Relaxed crystal structures

Mg3W5Ag2 (P4/mmm), relaxed in r2SCAN:
{"group": "P4/mmm", "cell": {"a": 3.167, "c": 16.991}, "sites": [["Mg", "1a", 0, 0, 0], ["Mg", "2g", 0, 0, 0.2102], ["W", "1d", 0.5, 0.5, 0.5], ["W", "2g", 0, 0, 0.406], ["W", "2h", 0.5, 0.5, 0.3186], ["Ag", "2h", 0.5, 0.5, 0.1077]]}

Mg3W5Ag2 (P4/nmm), relaxed in r2SCAN:
{"group": "P4/nmm", "origin": 2, "cell": {"a": 3.183, "c": 136.16}, "sites": [["W", "2c", 0.25, 0.25, 0.0058], ["W", "2c", 0.75, 0.75, 0.0174], ["W", "2c", 0.25, 0.25, 0.029], ["W", "2c", 0.75, 0.75, 0.0406], ["W", "2c", 0.25, 0.25, 0.0522], ["W", "2c", 0.75, 0.75, 0.0638], ["W", "2c", 0.25, 0.25, 0.0754], ["W", "2c", 0.75, 0.75, 0.087], ["W", "2c", 0.25, 0.25, 0.0986], ["W", "2c", 0.75, 0.75, 0.1102], ["W", "2c", 0.25, 0.25, 0.1218], ["W", "2c", 0.75, 0.75, 0.1334], ["W", "2c", 0.25, 0.25, 0.145], ["W", "2c", 0.75, 0.75, 0.1566], ["W", "2c", 0.25, 0.25, 0.1682], ["W", "2c", 0.75, 0.75, 0.1798], ["W", "2c", 0.25, 0.25, 0.1914], ["W", "2c", 0.75, 0.75, 0.2029], ["W", "2c", 0.25, 0.25, 0.2147], ["W", "2c", 0.75, 0.75, 0.2254], ["Mg", "2c", 0.25, 0.25, 0.2387], ["Ag", "2c", 0.75, 0.75, 0.2512], ["Mg", "2c", 0.25, 0.25, 0.2642], ["Ag", "2c", 0.75, 0.75, 0.2771], ["Mg", "2c", 0.25, 0.25, 0.2896], ["Mg", "2c", 0.75, 0.75, 0.306], ["Ag", "2c", 0.25, 0.25, 0.3187], ["Mg", "2c", 0.75, 0.75, 0.3315], ["Ag", "2c", 0.25, 0.25, 0.3444], ["Mg", "2c", 0.75, 0.75, 0.357], ["Mg", "2c", 0.25, 0.25, 0.3735], ["Ag", "2c", 0.75, 0.75, 0.3861], ["Mg", "2c", 0.25, 0.25, 0.3989], ["Ag", "2c", 0.75, 0.75, 0.4118], ["Mg", "2c", 0.25, 0.25, 0.4244], ["Mg", "2c", 0.75, 0.75, 0.4408], ["Ag", "2c", 0.25, 0.25, 0.4535], ["Mg", "2c", 0.75, 0.75, 0.4663], ["Ag", "2c", 0.25, 0.25, 0.4791], ["Mg", "2c", 0.75, 0.75, 0.4918]]}

Mg3W5Ag2 (Pmma), relaxed in r2SCAN:
{"group": "Pmma", "cell": {"a": 4.554, "b": 3.196, "c": 92.897}, "sites": [["W", "2e", 0.25, 0, 0.0119], ["W", "2f", 0.75, 0.5, 0.0119], ["W", "2e", 0.75, 0, 0.0358], ["W", "2f", 0.25, 0.5, 0.0358], ["W", "2e", 0.25, 0, 0.0596], ["W", "2f", 0.75, 0.5, 0.0596], ["W", "2e", 0.75, 0, 0.0835], ["W", "2f", 0.25, 0.5, 0.0835], ["W", "2e", 0.25, 0, 0.1074], ["W", "2f", 0.75, 0.5, 0.1074], ["W", "2e", 0.75, 0, 0.1312], ["W", "2f", 0.25, 0.5, 0.1312], ["W", "2e", 0.25, 0, 0.1551], ["W", "2f", 0.75, 0.5, 0.1551], ["W", "2e", 0.75, 0, 0.179], ["W", "2f", 0.25, 0.5, 0.179], ["W", "2e", 0.25, 0, 0.2029], ["W", "2f", 0.75, 0.5, 0.2028], ["W", "2e", 0.75, 0, 0.2264], ["W", "2f", 0.25, 0.5, 0.2264], ["Mg", "2e", 0.25, 0, 0.252], ["Mg", "2f", 0.75, 0.5, 0.2517], ["Mg", "2e", 0.75, 0, 0.2802], ["Ag", "2f", 0.25, 0.5, 0.2773], ["Mg", "2e", 0.25, 0, 0.3039], ["Ag", "2f", 0.75, 0.5, 0.3057], ["Mg", "2e", 0.75, 0, 0.3308], ["Ag", "2f", 0.25, 0.5, 0.3296], ["Mg", "2e", 0.25, 0, 0.3555], ["Ag", "2f", 0.75, 0.5, 0.3563], ["Mg", "2e", 0.75, 0, 0.3816], ["Ag", "2f", 0.25, 0.5, 0.3812], ["Mg", "2e", 0.25, 0, 0.4062], ["Mg", "2f", 0.75, 0.5, 0.4105], ["Mg", "2e", 0.75, 0, 0.4378], ["Ag", "2f", 0.25, 0.5, 0.4321], ["Mg", "2e", 0.25, 0, 0.4601], ["Ag", "2f", 0.75, 0.5, 0.4631], ["Mg", "2e", 0.75, 0, 0.4881], ["Ag", "2f", 0.25, 0.5, 0.4859]]}

Mg3W5Ag2 (Cmme), relaxed in r2SCAN:
{"group": "Cmme", "cell": {"a": 3.225, "b": 4.597, "c": 182.258}, "sites": [["Mg", "4g", 0, 0.25, 0.0071], ["Mg", "4g", 0, 0.25, 0.0323], ["Mg", "4g", 0, 0.25, 0.0575], ["Mg", "4g", 0, 0.25, 0.1364], ["Mg", "4g", 0, 0.25, 0.1616], ["Mg", "4g", 0, 0.25, 0.1868], ["Mg", "4g", 0, 0.25, 0.7482], ["Mg", "4g", 0, 0.25, 0.7737], ["Mg", "4g", 0, 0.25, 0.7989], ["Mg", "4g", 0, 0.25, 0.8778], ["Mg", "4g", 0, 0.25, 0.903], ["Mg", "4g", 0, 0.25, 0.9282], ["W", "4g", 0, 0.25, 0.2648], ["W", "4g", 0, 0.25, 0.2887], ["W", "4g", 0, 0.25, 0.3129], ["W", "4g", 0, 0.25, 0.337], ["W", "4g", 0, 0.25, 0.3611], ["W", "4g", 0, 0.25, 0.3853], ["W", "4g", 0, 0.25, 0.4094], ["W", "4g", 0, 0.25, 0.4336], ["W", "4g", 0, 0.25, 0.4577], ["W", "4g", 0, 0.25, 0.4819], ["W", "4g", 0, 0.25, 0.506], ["W", "4g", 0, 0.25, 0.5302], ["W", "4g", 0, 0.25, 0.5543], ["W", "4g", 0, 0.25, 0.5785], ["W", "4g", 0, 0.25, 0.6026], ["W", "4g", 0, 0.25, 0.6268], ["W", "4g", 0, 0.25, 0.6509], ["W", "4g", 0, 0.25, 0.6751], ["W", "4g", 0, 0.25, 0.6992], ["W", "4g", 0, 0.25, 0.7234], ["Ag", "4g", 0, 0.25, 0.0843], ["Ag", "4g", 0, 0.25, 0.1096], ["Ag", "4g", 0, 0.25, 0.2137], ["Ag", "4g", 0, 0.25, 0.2389], ["Ag", "4g", 0, 0.25, 0.8258], ["Ag", "4g", 0, 0.25, 0.851], ["Ag", "4g", 0, 0.25, 0.9551], ["Ag", "4g", 0, 0.25, 0.9803]]}

Mg3Ag2 (I4/mmm), no spin, relaxed in r2SCAN:
{"group": "I4/mmm", "cell": {"a": 3.335, "c": 16.962}, "sites": [["Mg", "2a", 0, 0, 0], ["Mg", "4e", 0, 0, 0.1897], ["Ag", "4e", 0, 0, 0.4028]]}

Mg3W5Ag2 (P4/mmm), relaxed in r2SCAN:
{"group": "P4/mmm", "cell": {"a": 2.688, "c": 22.953}, "sites": [["Mg", "1a", 0, 0, 0], ["Ag", "2g", 0, 0, 0.1996], ["Mg", "2g", 0, 0, 0.3987], ["W", "2h", 0.5, 0.5, 0.1003], ["W", "2h", 0.5, 0.5, 0.299], ["W", "1d", 0.5, 0.5, 0.5]]}

Mg3W5Ag2 (Imma), relaxed in r2SCAN:
{"group": "Imma", "cell": {"a": 3.198, "b": 4.541, "c": 92.787}, "sites": [["Mg", "4e", 0, 0.25, 0.0132], ["Mg", "4e", 0, 0.25, 0.065], ["Mg", "4e", 0, 0.25, 0.117], ["Mg", "4e", 0, 0.25, 0.6173], ["Mg", "4e", 0, 0.25, 0.9113], ["Mg", "4e", 0, 0.25, 0.962], ["W", "4e", 0, 0.25, 0.1663], ["W", "4e", 0, 0.25, 0.2141], ["W", "4e", 0, 0.25, 0.2619], ["W", "4e", 0, 0.25, 0.3098], ["W", "4e", 0, 0.25, 0.3573], ["W", "4e", 0, 0.25, 0.6663], ["W", "4e", 0, 0.25, 0.7141], ["W", "4e", 0, 0.25, 0.7619], ["W", "4e", 0, 0.25, 0.8098], ["W", "4e", 0, 0.25, 0.8573], ["Ag", "4e", 0, 0.25, 0.4082], ["Ag", "4e", 0, 0.25, 0.4608], ["Ag", "4e", 0, 0.25, 0.5124], ["Ag", "4e", 0, 0.25, 0.5632]]}
